Relaxed structures from a DFT study of an adlayer of NH on N-terminated ε-TaN(10-11)

They can include metastable forms and reference structures, such as a clean host or a free molecule. Learned potentials proposed many of the starting structures, and made any amorphous part.

A slab (H9N57Ta48), relaxed in rev-vdW-DF2 with the first 56 atoms held:
114
Lattice="10.7408 0 0 0 10.4199 0 0 0 25" pbc="T T F"
N 3.712 1.023 6
N 9.083 3.628 6
N 3.712 6.233 6
N 9.083 8.838 6
Ta 5.541 0 6.553
Ta 0.17 2.605 6.553
Ta 5.541 5.21 6.553
Ta 0.17 7.815 6.553
Ta 2.224 0 6.961
N 7.594 0.559 6.961
Ta 7.594 2.605 6.961
N 2.224 3.164 6.961
Ta 2.224 5.21 6.961
N 7.594 5.769 6.961
Ta 7.594 7.815 6.961
N 2.224 8.374 6.961
Ta 9.648 0 7.369
Ta 4.277 2.605 7.369
Ta 9.648 5.21 7.369
Ta 4.277 7.815 7.369
N 0.735 1.023 7.922
N 6.106 3.628 7.922
N 0.735 6.233 7.922
N 6.106 8.838 7.922
N 5.292 1.023 8.447
N 10.662 3.628 8.447
N 5.292 6.233 8.447
N 10.662 8.838 8.447
Ta 7.12 0 9
Ta 1.75 2.605 9
Ta 7.12 5.21 9
Ta 1.75 7.815 9
Ta 3.803 0 9.408
N 9.174 0.559 9.408
Ta 9.174 2.605 9.408
N 3.803 3.164 9.408
Ta 3.803 5.21 9.408
N 9.174 5.769 9.408
Ta 9.174 7.815 9.408
N 3.803 8.374 9.408
Ta 0.486 0 9.816
Ta 5.857 2.605 9.816
Ta 0.486 5.21 9.816
Ta 5.857 7.815 9.816
N 2.315 1.023 10.369
N 7.685 3.628 10.369
N 2.315 6.233 10.369
N 7.685 8.838 10.369
N 6.872 1.023 10.894
N 1.501 3.628 10.894
N 6.872 6.233 10.894
N 1.501 8.838 10.894
Ta 8.7 0 11.447
Ta 3.33 2.605 11.447
Ta 8.7 5.21 11.447
Ta 3.33 7.815 11.447
N 0.007 0.578 11.82
Ta 0.004 2.619 11.825
N 5.377 3.16 11.842
Ta 5.384 5.203 11.822
N 0.013 5.781 11.843
Ta 0.012 7.82 11.838
Ta 5.376 10.417 11.834
N 5.377 8.379 11.85
Ta 7.446 2.596 12.249
Ta 2.087 5.204 12.249
Ta 7.455 7.811 12.249
Ta 2.077 10.41 12.247
N 3.904 1.012 12.834
N 9.282 3.646 12.819
N 3.926 6.233 12.808
N 9.298 8.863 12.845
N 8.399 1.026 13.395
N 3.055 3.606 13.395
N 8.438 6.24 13.401
N 3.038 8.813 13.432
Ta 10.321 0.121 13.907
Ta 4.976 2.628 13.965
Ta 10.363 5.272 13.965
Ta 4.97 7.851 13.983
N 1.536 0.565 14.123
N 6.931 8.35 14.147
N 6.933 3.129 14.155
N 1.585 5.752 14.151
Ta 1.508 2.58 14.347
Ta 6.915 5.161 14.331
Ta 1.55 7.768 14.438
Ta 6.861 10.382 14.356
Ta 3.692 5.319 14.746
Ta 3.586 0.129 14.808
Ta 9.02 2.756 14.762
Ta 8.982 7.98 14.754
N 5.395 1.038 15.113
N 0.061 3.682 15.113
N 5.484 6.244 15.088
N 0.032 9.008 15.175
N 9.916 1.21 15.644
N 9.975 6.494 15.648
N 4.577 3.787 15.656
N 2.957 6.891 15.741
N 4.604 9.025 15.654
N 2.791 1.742 15.774
N 8.213 4.356 15.758
N 8.153 9.54 15.786
N 1.125 8.958 16.068
H 8.774 4.983 16.345
H 8.727 10.184 16.346
H 10.574 1.212 16.431
H 3.369 2.362 16.354
H 5.239 3.824 16.438
H 3.486 7.507 16.369
H 5.286 9.107 16.415
H 10.543 6.425 16.497
H 0.896 8.468 16.945

A slab (H9N57Ta48), relaxed in rev-vdW-DF2 with the first 56 atoms held:
114
Lattice="10.7408 0 0 0 10.4199 0 0 0 25" pbc="T T F"
N 3.712 1.023 6
N 9.083 3.628 6
N 3.712 6.233 6
N 9.083 8.838 6
Ta 5.541 0 6.553
Ta 0.17 2.605 6.553
Ta 5.541 5.21 6.553
Ta 0.17 7.815 6.553
Ta 2.224 0 6.961
N 7.594 0.559 6.961
Ta 7.594 2.605 6.961
N 2.224 3.164 6.961
Ta 2.224 5.21 6.961
N 7.594 5.769 6.961
Ta 7.594 7.815 6.961
N 2.224 8.374 6.961
Ta 9.648 0 7.369
Ta 4.277 2.605 7.369
Ta 9.648 5.21 7.369
Ta 4.277 7.815 7.369
N 0.735 1.023 7.922
N 6.106 3.628 7.922
N 0.735 6.233 7.922
N 6.106 8.838 7.922
N 5.292 1.023 8.447
N 10.662 3.628 8.447
N 5.292 6.233 8.447
N 10.662 8.838 8.447
Ta 7.12 0 9
Ta 1.75 2.605 9
Ta 7.12 5.21 9
Ta 1.75 7.815 9
Ta 3.803 0 9.408
N 9.174 0.559 9.408
Ta 9.174 2.605 9.408
N 3.803 3.164 9.408
Ta 3.803 5.21 9.408
N 9.174 5.769 9.408
Ta 9.174 7.815 9.408
N 3.803 8.374 9.408
Ta 0.486 0 9.816
Ta 5.857 2.605 9.816
Ta 0.486 5.21 9.816
Ta 5.857 7.815 9.816
N 2.315 1.023 10.369
N 7.685 3.628 10.369
N 2.315 6.233 10.369
N 7.685 8.838 10.369
N 6.872 1.023 10.894
N 1.501 3.628 10.894
N 6.872 6.233 10.894
N 1.501 8.838 10.894
Ta 8.7 0 11.447
Ta 3.33 2.605 11.447
Ta 8.7 5.21 11.447
Ta 3.33 7.815 11.447
N 10.729 0.563 11.845
Ta 0.006 2.608 11.833
Ta 5.366 5.222 11.823
Ta 5.389 10.392 11.843
N 5.371 3.181 11.867
N 0.034 5.787 11.851
Ta 0.011 7.819 11.858
N 5.391 8.347 11.854
Ta 2.058 0 12.2
Ta 7.44 2.61 12.27
Ta 2.123 5.201 12.288
Ta 7.44 7.78 12.29
N 3.891 6.258 12.722
N 3.913 1.001 12.821
N 9.287 3.644 12.82
N 9.265 8.851 12.838
N 3.047 8.87 13.218
N 8.405 1.044 13.405
N 8.442 6.218 13.385
N 3.064 3.569 13.471
Ta 4.792 7.742 13.899
Ta 10.3 0.048 13.999
Ta 4.994 2.545 14.007
Ta 10.411 5.293 13.956
N 1.547 0.497 14.101
N 6.91 3.189 14.168
N 1.675 5.877 14.214
Ta 1.503 2.532 14.35
Ta 1.584 7.891 14.308
Ta 6.882 10.339 14.328
Ta 6.859 5.287 14.439
N 6.771 8.184 14.391
Ta 3.501 0.038 14.736
Ta 9.028 2.813 14.769
Ta 9.193 7.902 14.768
N 5.366 0.815 15.147
N 0.116 3.698 15.084
N 5.16 6.181 15.096
N 0.168 8.901 15.169
Ta 3.476 5.165 15.285
N 7.327 7.274 15.424
N 3.452 8.468 15.488
N 8.398 9.652 15.535
N 10.011 1.302 15.652
N 4.622 3.565 15.708
N 10.12 6.388 15.676
N 2.729 1.586 15.807
N 8.233 4.393 15.773
H 8.859 10.288 16.195
H 8.829 5.019 16.336
H 6.892 7.502 16.322
H 10.68 1.342 16.428
H 3.319 2.159 16.423
H 0.132 6.407 16.371
H 5.217 3.538 16.541
H 3.549 8.137 16.458
N 2.893 5.617 16.927
H 2.559 5.704 17.883

A slab (H12N60Ta48), relaxed in rev-vdW-DF2 with the first 56 atoms held:
120
Lattice="10.7408 0 0 0 10.4199 0 0 0 25" pbc="T T F"
N 3.712 1.023 6
N 9.083 3.628 6
N 3.712 6.233 6
N 9.083 8.838 6
Ta 5.541 0 6.553
Ta 0.17 2.605 6.553
Ta 5.541 5.21 6.553
Ta 0.17 7.815 6.553
Ta 2.224 0 6.961
N 7.594 0.559 6.961
Ta 7.594 2.605 6.961
N 2.224 3.164 6.961
Ta 2.224 5.21 6.961
N 7.594 5.769 6.961
Ta 7.594 7.815 6.961
N 2.224 8.374 6.961
Ta 9.648 0 7.369
Ta 4.277 2.605 7.369
Ta 9.648 5.21 7.369
Ta 4.277 7.815 7.369
N 0.735 1.023 7.922
N 6.106 3.628 7.922
N 0.735 6.233 7.922
N 6.106 8.838 7.922
N 5.292 1.023 8.447
N 10.662 3.628 8.447
N 5.292 6.233 8.447
N 10.662 8.838 8.447
Ta 7.12 0 9
Ta 1.75 2.605 9
Ta 7.12 5.21 9
Ta 1.75 7.815 9
Ta 3.803 0 9.408
N 9.174 0.559 9.408
Ta 9.174 2.605 9.408
N 3.803 3.164 9.408
Ta 3.803 5.21 9.408
N 9.174 5.769 9.408
Ta 9.174 7.815 9.408
N 3.803 8.374 9.408
Ta 0.486 0 9.816
Ta 5.857 2.605 9.816
Ta 0.486 5.21 9.816
Ta 5.857 7.815 9.816
N 2.315 1.023 10.369
N 7.685 3.628 10.369
N 2.315 6.233 10.369
N 7.685 8.838 10.369
N 6.872 1.023 10.894
N 1.501 3.628 10.894
N 6.872 6.233 10.894
N 1.501 8.838 10.894
Ta 8.7 0 11.447
Ta 3.33 2.605 11.447
Ta 8.7 5.21 11.447
Ta 3.33 7.815 11.447
Ta 10.738 2.62 11.808
N 5.38 3.168 11.833
Ta 5.379 5.202 11.829
Ta 10.738 7.831 11.808
N 5.381 8.378 11.834
Ta 5.378 10.412 11.829
N 0.008 0.592 11.85
N 0.008 5.803 11.85
Ta 2.09 0.005 12.234
Ta 2.09 5.215 12.234
Ta 7.44 2.602 12.273
Ta 7.44 7.812 12.274
N 3.907 1.004 12.791
N 3.907 6.214 12.791
N 9.316 3.628 12.861
N 9.316 8.838 12.862
N 8.382 0.999 13.403
N 2.983 3.558 13.389
N 8.383 6.209 13.403
N 2.983 8.767 13.39
Ta 10.322 0.141 13.927
Ta 4.892 2.586 13.882
Ta 10.323 5.35 13.927
Ta 4.892 7.796 13.882
N 1.567 0.768 14.072
N 1.568 5.977 14.073
N 6.873 3.139 14.214
N 6.874 8.347 14.216
Ta 6.895 5.156 14.433
Ta 6.895 10.365 14.432
Ta 3.506 0.006 14.718
Ta 3.506 5.217 14.717
Ta 8.962 2.76 14.755
Ta 8.963 7.97 14.756
Ta 2.092 2.517 15.047
N 0.216 3.707 14.966
Ta 2.093 7.727 15.049
N 0.217 8.918 14.965
N 5.295 0.977 15.193
N 5.294 6.187 15.194
N 9.985 1.3 15.633
N 4.031 3.461 15.65
N 9.986 6.51 15.633
N 8.432 4.376 15.705
N 4.033 8.671 15.651
N 8.434 9.588 15.703
N 1.087 3.901 16.058
N 1.089 9.112 16.056
N 6.336 0.956 16.156
N 6.333 6.162 16.159
N 2.705 1.086 16.329
H 8.897 5.033 16.339
N 2.706 6.296 16.329
H 8.9 10.244 16.336
H 10.636 1.417 16.42
H 1.231 4.864 16.407
H 10.638 6.625 16.42
H 1.23 10.074 16.409
H 4.444 3.259 16.566
H 4.447 8.468 16.566
H 6.105 0.322 16.938
H 6.105 5.522 16.938
H 3.268 1.275 17.164
H 3.269 6.484 17.164

A slab (H12N60Ta48), relaxed in rev-vdW-DF2 with the first 56 atoms held:
120
Lattice="10.7408 0 0 0 10.4199 0 0 0 25" pbc="T T F"
N 3.712 1.023 6
N 9.083 3.628 6
N 3.712 6.233 6
N 9.083 8.838 6
Ta 5.541 0 6.553
Ta 0.17 2.605 6.553
Ta 5.541 5.21 6.553
Ta 0.17 7.815 6.553
Ta 2.224 0 6.961
N 7.594 0.559 6.961
Ta 7.594 2.605 6.961
N 2.224 3.164 6.961
Ta 2.224 5.21 6.961
N 7.594 5.769 6.961
Ta 7.594 7.815 6.961
N 2.224 8.374 6.961
Ta 9.648 0 7.369
Ta 4.277 2.605 7.369
Ta 9.648 5.21 7.369
Ta 4.277 7.815 7.369
N 0.735 1.023 7.922
N 6.106 3.628 7.922
N 0.735 6.233 7.922
N 6.106 8.838 7.922
N 5.292 1.023 8.447
N 10.662 3.628 8.447
N 5.292 6.233 8.447
N 10.662 8.838 8.447
Ta 7.12 0 9
Ta 1.75 2.605 9
Ta 7.12 5.21 9
Ta 1.75 7.815 9
Ta 3.803 0 9.408
N 9.174 0.559 9.408
Ta 9.174 2.605 9.408
N 3.803 3.164 9.408
Ta 3.803 5.21 9.408
N 9.174 5.769 9.408
Ta 9.174 7.815 9.408
N 3.803 8.374 9.408
Ta 0.486 0 9.816
Ta 5.857 2.605 9.816
Ta 0.486 5.21 9.816
Ta 5.857 7.815 9.816
N 2.315 1.023 10.369
N 7.685 3.628 10.369
N 2.315 6.233 10.369
N 7.685 8.838 10.369
N 6.872 1.023 10.894
N 1.501 3.628 10.894
N 6.872 6.233 10.894
N 1.501 8.838 10.894
Ta 8.7 0 11.447
Ta 3.33 2.605 11.447
Ta 8.7 5.21 11.447
Ta 3.33 7.815 11.447
N 10.738 0.545 11.837
Ta 0.015 2.597 11.843
Ta 5.346 5.218 11.764
N 5.38 8.363 11.819
Ta 5.377 10.416 11.842
N 5.378 3.196 11.864
N 0.035 5.808 11.852
Ta -0.001 7.829 11.851
Ta 7.428 7.825 12.238
Ta 2.073 10.401 12.198
Ta 7.465 2.605 12.293
Ta 2.111 5.223 12.325
N 3.916 1.025 12.829
N 9.308 3.65 12.814
N 3.944 6.239 12.764
N 9.246 8.834 12.857
N 3.065 8.852 13.214
N 3.045 3.556 13.438
N 8.329 6.167 13.399
N 8.42 1.032 13.461
Ta 10.333 0.008 13.95
Ta 10.285 5.319 13.885
Ta 4.868 7.756 13.875
Ta 4.925 2.684 14.013
N 1.582 0.351 14.144
N 6.869 3.445 14.087
N 6.796 8.264 14.188
N 1.6 5.969 14.299
Ta 6.851 10.306 14.341
Ta 1.561 2.428 14.397
Ta 1.601 7.953 14.405
Ta 8.82 7.889 14.728
Ta 3.613 10.409 14.733
Ta 9.149 2.707 14.78
N 5.47 1.094 15.135
Ta 7.421 5.129 15.077
N 5.332 6.141 15.12
N 0.184 3.806 15.156
N 10.658 8.791 15.217
N 3.537 8.328 15.426
Ta 3.289 5.236 15.508
N 10.162 1.202 15.659
N 4.482 3.642 15.742
N 9.342 6.166 15.674
N 8.227 9.565 15.715
N 2.79 1.46 15.824
N 1.39 3.838 15.938
N 5.318 10.419 16.027
N 6.266 6.308 16.176
H 8.86 10.192 16.228
N 8.214 3.658 16.29
N 0.868 8.659 16.255
H 3.64 8.099 16.422
H 0.051 1.065 16.458
H 3.305 2.063 16.475
H 5.114 3.603 16.55
H 9.771 5.998 16.589
H 6.201 7.173 16.727
H 1.259 3.404 16.86
H 0.568 7.888 16.877
H 5.447 0.269 17.012
H 8.664 3.863 17.189
N 3.153 5.877 17.167
H 3.006 6.13 18.14

A slab (H12N60Ta48), relaxed in rev-vdW-DF2 with the first 56 atoms held:
120
Lattice="10.7408 0 0 0 10.4199 0 0 0 25" pbc="T T F"
N 3.712 1.023 6
N 9.083 3.628 6
N 3.712 6.233 6
N 9.083 8.838 6
Ta 5.541 0 6.553
Ta 0.17 2.605 6.553
Ta 5.541 5.21 6.553
Ta 0.17 7.815 6.553
Ta 2.224 0 6.961
N 7.594 0.559 6.961
Ta 7.594 2.605 6.961
N 2.224 3.164 6.961
Ta 2.224 5.21 6.961
N 7.594 5.769 6.961
Ta 7.594 7.815 6.961
N 2.224 8.374 6.961
Ta 9.648 0 7.369
Ta 4.277 2.605 7.369
Ta 9.648 5.21 7.369
Ta 4.277 7.815 7.369
N 0.735 1.023 7.922
N 6.106 3.628 7.922
N 0.735 6.233 7.922
N 6.106 8.838 7.922
N 5.292 1.023 8.447
N 10.662 3.628 8.447
N 5.292 6.233 8.447
N 10.662 8.838 8.447
Ta 7.12 0 9
Ta 1.75 2.605 9
Ta 7.12 5.21 9
Ta 1.75 7.815 9
Ta 3.803 0 9.408
N 9.174 0.559 9.408
Ta 9.174 2.605 9.408
N 3.803 3.164 9.408
Ta 3.803 5.21 9.408
N 9.174 5.769 9.408
Ta 9.174 7.815 9.408
N 3.803 8.374 9.408
Ta 0.486 0 9.816
Ta 5.857 2.605 9.816
Ta 0.486 5.21 9.816
Ta 5.857 7.815 9.816
N 2.315 1.023 10.369
N 7.685 3.628 10.369
N 2.315 6.233 10.369
N 7.685 8.838 10.369
N 6.872 1.023 10.894
N 1.501 3.628 10.894
N 6.872 6.233 10.894
N 1.501 8.838 10.894
Ta 8.7 0 11.447
Ta 3.33 2.605 11.447
Ta 8.7 5.21 11.447
Ta 3.33 7.815 11.447
Ta 10.737 2.618 11.83
N 5.374 3.17 11.841
Ta 5.376 5.202 11.84
N 0.011 5.812 11.826
Ta 10.736 7.84 11.815
N 5.381 8.377 11.837
Ta 5.384 10.414 11.825
N 0.011 0.586 11.86
Ta 2.09 5.207 12.24
Ta 2.107 10.402 12.204
Ta 7.44 2.608 12.275
Ta 7.429 7.819 12.277
N 3.921 1.016 12.78
N 3.906 6.211 12.821
N 9.311 8.849 12.848
N 9.31 3.654 12.864
N 8.433 1.035 13.388
N 2.905 3.517 13.405
N 8.345 6.209 13.401
N 2.993 8.775 13.362
Ta 4.864 2.593 13.904
Ta 10.297 5.413 13.883
Ta 4.905 7.812 13.882
Ta 10.367 0.107 13.968
N 1.63 0.723 14.009
N 1.564 5.984 14.067
N 6.876 3.111 14.211
N 6.875 8.384 14.253
Ta 6.911 10.408 14.399
Ta 6.89 5.129 14.466
Ta 3.521 0.019 14.693
Ta 9.033 2.757 14.745
Ta 3.458 5.179 14.748
Ta 8.984 7.97 14.709
N 0.137 3.855 14.987
Ta 1.982 7.753 14.955
N 0.218 8.848 15.081
N 5.301 0.973 15.188
Ta 1.89 2.389 15.166
N 5.263 6.171 15.185
N 8.626 9.784 15.493
N 10.413 1.459 15.622
N 9.876 6.465 15.634
N 3.914 8.633 15.623
N 3.921 3.409 15.674
N 8.313 4.25 15.808
N 0.999 3.953 16.064
N 6.331 0.911 16.165
N 6.285 6.165 16.173
N 2.694 0.968 16.312
N 2.645 6.292 16.291
H 8.951 10.261 16.331
H 1.277 4.913 16.358
H 8.837 4.915 16.39
H 10.551 6.478 16.408
N 0.866 8.788 16.368
H 10.412 1.066 16.571
H 4.341 3.213 16.59
H 4.255 8.427 16.568
H 6.074 0.267 16.93
H 6.044 5.521 16.944
H 0.3 8.237 17.032
H 3.154 6.52 17.152
H 3.098 1.031 17.25

A slab (H12N60Ta48), relaxed in rev-vdW-DF2 with the first 56 atoms held:
120
Lattice="10.7408 0 0 0 10.4199 0 0 0 25" pbc="T T F"
N 3.712 1.023 6
N 9.083 3.628 6
N 3.712 6.233 6
N 9.083 8.838 6
Ta 5.541 0 6.553
Ta 0.17 2.605 6.553
Ta 5.541 5.21 6.553
Ta 0.17 7.815 6.553
Ta 2.224 0 6.961
N 7.594 0.559 6.961
Ta 7.594 2.605 6.961
N 2.224 3.164 6.961
Ta 2.224 5.21 6.961
N 7.594 5.769 6.961
Ta 7.594 7.815 6.961
N 2.224 8.374 6.961
Ta 9.648 0 7.369
Ta 4.277 2.605 7.369
Ta 9.648 5.21 7.369
Ta 4.277 7.815 7.369
N 0.735 1.023 7.922
N 6.106 3.628 7.922
N 0.735 6.233 7.922
N 6.106 8.838 7.922
N 5.292 1.023 8.447
N 10.662 3.628 8.447
N 5.292 6.233 8.447
N 10.662 8.838 8.447
Ta 7.12 0 9
Ta 1.75 2.605 9
Ta 7.12 5.21 9
Ta 1.75 7.815 9
Ta 3.803 0 9.408
N 9.174 0.559 9.408
Ta 9.174 2.605 9.408
N 3.803 3.164 9.408
Ta 3.803 5.21 9.408
N 9.174 5.769 9.408
Ta 9.174 7.815 9.408
N 3.803 8.374 9.408
Ta 0.486 0 9.816
Ta 5.857 2.605 9.816
Ta 0.486 5.21 9.816
Ta 5.857 7.815 9.816
N 2.315 1.023 10.369
N 7.685 3.628 10.369
N 2.315 6.233 10.369
N 7.685 8.838 10.369
N 6.872 1.023 10.894
N 1.501 3.628 10.894
N 6.872 6.233 10.894
N 1.501 8.838 10.894
Ta 8.7 0 11.447
Ta 3.33 2.605 11.447
Ta 8.7 5.21 11.447
Ta 3.33 7.815 11.447
Ta 0.01 2.607 11.836
Ta 5.349 5.222 11.784
N 5.382 8.359 11.824
Ta 5.376 10.412 11.844
N 0.005 0.567 11.861
N 5.389 3.197 11.862
N 0.029 5.795 11.852
Ta 0.011 7.821 11.853
Ta 7.434 7.811 12.232
Ta 2.075 10.415 12.218
Ta 7.462 2.6 12.283
Ta 2.094 5.229 12.282
N 3.912 1.028 12.829
N 9.304 3.627 12.83
N 3.925 6.226 12.808
N 9.265 8.831 12.85
N 3.068 8.849 13.233
N 8.405 0.987 13.444
N 3.053 3.581 13.375
N 8.357 6.172 13.368
Ta 4.9 2.622 13.923
Ta 10.299 5.288 13.88
Ta 4.899 7.751 13.871
Ta 10.339 10.416 13.98
N 6.869 3.335 14.143
N 1.603 0.458 14.166
N 6.822 8.235 14.202
N 1.582 5.912 14.289
Ta 1.599 7.909 14.393
Ta 6.828 10.289 14.362
Ta 1.861 2.46 14.744
Ta 8.853 7.89 14.709
Ta 9.014 2.653 14.759
Ta 3.598 10.339 14.793
Ta 7.372 5.124 14.95
N 5.4 1.065 15.147
N 0.112 3.652 15.063
N 5.345 6.013 15.09
Ta 3.411 5.256 15.199
N 10.683 8.778 15.226
N 3.555 8.258 15.428
N 10.047 1.168 15.64
N 3.872 3.336 15.602
N 9.293 6.12 15.64
N 8.234 9.537 15.702
N 5.346 10.377 16.038
N 2.675 1.089 16.156
N 0.9 3.534 16.239
N 6.196 6.17 16.247
H 8.843 10.172 16.234
N 8.188 3.715 16.253
N 0.888 8.569 16.26
H 10.728 1.223 16.411
H 3.666 8.002 16.417
H 1.27 4.453 16.54
H 4.117 3.064 16.556
H 9.63 5.966 16.595
N 3.124 5.7 16.923
H 0.548 7.8 16.864
H 5.508 0.216 17.021
H 3.101 1.422 17.03
H 8.734 3.954 17.09
H 5.736 5.799 17.087
H 2.887 5.861 17.899

A slab (H14N62Ta48), relaxed in rev-vdW-DF2 with the first 56 atoms held:
124
Lattice="10.7408 0 0 0 10.4199 0 0 0 25" pbc="T T F"
N 3.712 1.023 6
N 9.083 3.628 6
N 3.712 6.233 6
N 9.083 8.838 6
Ta 5.541 0 6.553
Ta 0.17 2.605 6.553
Ta 5.541 5.21 6.553
Ta 0.17 7.815 6.553
Ta 2.224 0 6.961
N 7.594 0.559 6.961
Ta 7.594 2.605 6.961
N 2.224 3.164 6.961
Ta 2.224 5.21 6.961
N 7.594 5.769 6.961
Ta 7.594 7.815 6.961
N 2.224 8.374 6.961
Ta 9.648 0 7.369
Ta 4.277 2.605 7.369
Ta 9.648 5.21 7.369
Ta 4.277 7.815 7.369
N 0.735 1.023 7.922
N 6.106 3.628 7.922
N 0.735 6.233 7.922
N 6.106 8.838 7.922
N 5.292 1.023 8.447
N 10.662 3.628 8.447
N 5.292 6.233 8.447
N 10.662 8.838 8.447
Ta 7.12 0 9
Ta 1.75 2.605 9
Ta 7.12 5.21 9
Ta 1.75 7.815 9
Ta 3.803 0 9.408
N 9.174 0.559 9.408
Ta 9.174 2.605 9.408
N 3.803 3.164 9.408
Ta 3.803 5.21 9.408
N 9.174 5.769 9.408
Ta 9.174 7.815 9.408
N 3.803 8.374 9.408
Ta 0.486 0 9.816
Ta 5.857 2.605 9.816
Ta 0.486 5.21 9.816
Ta 5.857 7.815 9.816
N 2.315 1.023 10.369
N 7.685 3.628 10.369
N 2.315 6.233 10.369
N 7.685 8.838 10.369
N 6.872 1.023 10.894
N 1.501 3.628 10.894
N 6.872 6.233 10.894
N 1.501 8.838 10.894
Ta 8.7 0 11.447
Ta 3.33 2.605 11.447
Ta 8.7 5.21 11.447
Ta 3.33 7.815 11.447
Ta 10.736 2.583 11.762
N 5.392 3.163 11.846
Ta 10.736 7.793 11.762
N 5.392 8.373 11.846
N 0.006 0.542 11.853
Ta 5.352 5.202 11.873
N 0.006 5.752 11.853
Ta 5.352 10.413 11.873
Ta 2.059 0 12.298
Ta 7.522 2.563 12.28
Ta 2.059 5.211 12.299
Ta 7.522 7.773 12.28
N 9.287 3.624 12.609
N 9.287 8.834 12.608
N 3.86 1.057 12.837
N 3.861 6.267 12.837
N 3.051 3.692 13.347
N 3.05 8.902 13.347
N 8.455 0.908 13.388
N 8.455 6.118 13.388
Ta 4.897 2.692 13.94
Ta 4.897 7.903 13.94
Ta 10.202 4.83 14.042
Ta 10.202 10.041 14.041
N 1.395 0.565 14.194
N 7.059 3.045 14.22
N 1.395 5.775 14.194
N 7.059 8.255 14.219
Ta 1.586 2.513 14.271
Ta 1.586 7.723 14.271
Ta 6.796 5.019 14.372
Ta 6.796 10.229 14.373
N 10.286 2.866 14.855
N 10.285 8.076 14.852
Ta 3.496 0.101 15.226
N 5.367 1.169 15.203
Ta 3.497 5.311 15.225
N 5.368 6.379 15.203
N 3.167 2.196 15.442
N 3.168 7.405 15.441
Ta 8.447 2.026 15.487
N 5.149 4.012 15.51
Ta 8.447 7.235 15.485
N 5.149 9.223 15.509
N 0.469 3.666 15.605
N 8.883 5.197 15.606
N 0.467 8.875 15.605
N 8.883 10.407 15.605
N 6.482 1.154 16.03
N 6.483 6.364 16.029
H 3.387 2.621 16.343
H 3.388 7.83 16.343
H 5.287 3.549 16.416
H 5.285 8.761 16.416
H 8.942 4.72 16.515
H 8.941 9.928 16.514
H 0.322 3.65 16.624
H 0.317 8.858 16.623
H 6.328 0.589 16.875
N 2.894 4.991 16.884
H 6.329 5.8 16.874
N 2.895 10.2 16.885
N 8.696 2.551 17.21
N 8.701 7.761 17.207
H 2.486 4.972 17.815
H 2.486 10.179 17.815
H 8.785 2.721 18.209
H 8.795 7.933 18.206

A slab (H14N62Ta48), relaxed in rev-vdW-DF2 with the first 56 atoms held:
124
Lattice="10.7408 0 0 0 10.4199 0 0 0 25" pbc="T T F"
N 3.712 1.023 6
N 9.083 3.628 6
N 3.712 6.233 6
N 9.083 8.838 6
Ta 5.541 0 6.553
Ta 0.17 2.605 6.553
Ta 5.541 5.21 6.553
Ta 0.17 7.815 6.553
Ta 2.224 0 6.961
N 7.594 0.559 6.961
Ta 7.594 2.605 6.961
N 2.224 3.164 6.961
Ta 2.224 5.21 6.961
N 7.594 5.769 6.961
Ta 7.594 7.815 6.961
N 2.224 8.374 6.961
Ta 9.648 0 7.369
Ta 4.277 2.605 7.369
Ta 9.648 5.21 7.369
Ta 4.277 7.815 7.369
N 0.735 1.023 7.922
N 6.106 3.628 7.922
N 0.735 6.233 7.922
N 6.106 8.838 7.922
N 5.292 1.023 8.447
N 10.662 3.628 8.447
N 5.292 6.233 8.447
N 10.662 8.838 8.447
Ta 7.12 0 9
Ta 1.75 2.605 9
Ta 7.12 5.21 9
Ta 1.75 7.815 9
Ta 3.803 0 9.408
N 9.174 0.559 9.408
Ta 9.174 2.605 9.408
N 3.803 3.164 9.408
Ta 3.803 5.21 9.408
N 9.174 5.769 9.408
Ta 9.174 7.815 9.408
N 3.803 8.374 9.408
Ta 0.486 0 9.816
Ta 5.857 2.605 9.816
Ta 0.486 5.21 9.816
Ta 5.857 7.815 9.816
N 2.315 1.023 10.369
N 7.685 3.628 10.369
N 2.315 6.233 10.369
N 7.685 8.838 10.369
N 6.872 1.023 10.894
N 1.501 3.628 10.894
N 6.872 6.233 10.894
N 1.501 8.838 10.894
Ta 8.7 0 11.447
Ta 3.33 2.605 11.447
Ta 8.7 5.21 11.447
Ta 3.33 7.815 11.447
N 0.003 0.568 11.847
Ta 10.724 2.6 11.767
N 5.395 3.164 11.842
N 0.004 5.78 11.847
Ta 10.728 7.813 11.778
N 5.392 8.377 11.841
Ta 5.348 0.002 11.86
Ta 5.349 5.208 11.862
Ta 2.069 0.001 12.302
Ta 7.527 2.569 12.275
Ta 2.072 5.215 12.301
Ta 7.52 7.778 12.268
N 9.302 3.641 12.682
N 9.291 8.844 12.677
N 3.862 1.054 12.829
N 3.862 6.262 12.828
N 3.021 3.66 13.348
N 8.429 0.903 13.383
N 8.405 6.121 13.376
N 3.029 8.876 13.354
Ta 10.187 5.077 13.949
Ta 4.919 2.69 13.966
Ta 4.909 7.895 13.962
Ta 10.192 10.26 13.959
N 1.415 0.548 14.242
N 7.078 3.095 14.194
N 7.057 8.307 14.183
Ta 1.544 2.527 14.338
Ta 6.752 5.055 14.274
N 1.431 5.745 14.262
Ta 1.546 7.737 14.315
Ta 6.752 10.269 14.265
N 10.444 3.264 15.005
N 10.395 8.38 14.983
Ta 3.556 0.135 15.238
N 5.456 1.243 15.288
Ta 3.537 5.334 15.268
N 5.431 6.442 15.284
N 3.257 2.213 15.387
N 3.234 7.401 15.403
Ta 8.544 2.266 15.535
N 5.181 4.06 15.489
Ta 8.498 7.459 15.509
N 5.182 9.267 15.476
N 9.436 0.46 15.741
N 9.384 5.644 15.736
N 6.673 1.107 15.955
N 6.64 6.324 15.967
N 0.642 8.479 16.003
N 0.648 3.113 16.081
H 3.391 2.56 16.338
H 3.385 7.819 16.323
H 5.382 3.625 16.396
H 5.378 8.862 16.398
H 0.946 4.02 16.476
H 9.804 0.068 16.615
H 9.565 5.161 16.622
H 6.58 0.569 16.825
H 6.546 5.769 16.826
H 0.407 7.886 16.812
N 2.943 5.018 16.93
N 2.949 10.248 16.886
N 8.428 3.01 17.161
N 8.488 8.18 17.155
H 2.404 10.216 17.743
H 2.627 4.958 17.894
H 8.289 3.328 18.117
H 8.389 8.536 18.102
